Relaxed crystal structures

Hf2SnN4 (Fd-3m), relaxed in HSE06:
{"group": "Fd-3m", "origin": 2, "cell": {"a": 9.042}, "sites": [["Sn", "8a", 0.125, 0.125, 0.125], ["Hf", "16d", 0.5, 0.5, 0.5], ["N", "32e", 0.2584, 0.2584, 0.2584]]}

ZnAs2N4 (Fd-3m), relaxed in r2SCAN:
{"group": "Fd-3m", "origin": 2, "cell": {"a": 8.285}, "sites": [["Zn", "8a", 0.125, 0.125, 0.125], ["As", "16d", 0.5, 0.5, 0.5], ["N", "32e", 0.2629, 0.2629, 0.2629]]}

Sn2SiN4 (Fd-3m), relaxed in HSE06:
{"group": "Fd-3m", "origin": 2, "cell": {"a": 8.572}, "sites": [["Si", "8a", 0.125, 0.125, 0.125], ["Sn", "16d", 0.5, 0.5, 0.5], ["N", "32e", 0.2476, 0.2476, 0.2476]]}

Pb2SiN4 (Fd-3m), relaxed in r2SCAN:
{"group": "Fd-3m", "origin": 2, "cell": {"a": 8.935}, "sites": [["Si", "8a", 0.125, 0.125, 0.125], ["Pb", "16d", 0.5, 0.5, 0.5], ["N", "32e", 0.2427, 0.2427, 0.2427]]}

PbSn5N8 (F-43m), relaxed in HSE06:
{"group": "F-43m", "cell": {"a": 9.071}, "sites": [["Pb", "4a", 0, 0, 0], ["Sn", "4c", 0.25, 0.25, 0.25], ["Sn", "16e", 0.6248, 0.6248, 0.6248], ["N", "16e", 0.3839, 0.3839, 0.3839], ["N", "16e", 0.8627, 0.8627, 0.8627]]}

PbSn11N16 (P-4m2), relaxed in HSE06:
{"group": "P-4m2", "cell": {"a": 6.387, "c": 9.034}, "sites": [["Pb", "1a", 0, 0, 0], ["Sn", "1c", 0.5, 0.5, 0.5], ["Sn", "2g", 0, 0.5, 0.7498], ["Sn", "4j", 0.2513, 0, 0.6232], ["Sn", "4k", 0.7484, 0.5, 0.1267], ["N", "4j", 0.7684, 0, 0.3834], ["N", "4k", 0.2671, 0.5, 0.8844], ["N", "4j", 0.7246, 0, 0.8611], ["N", "4k", 0.233, 0.5, 0.3676]]}
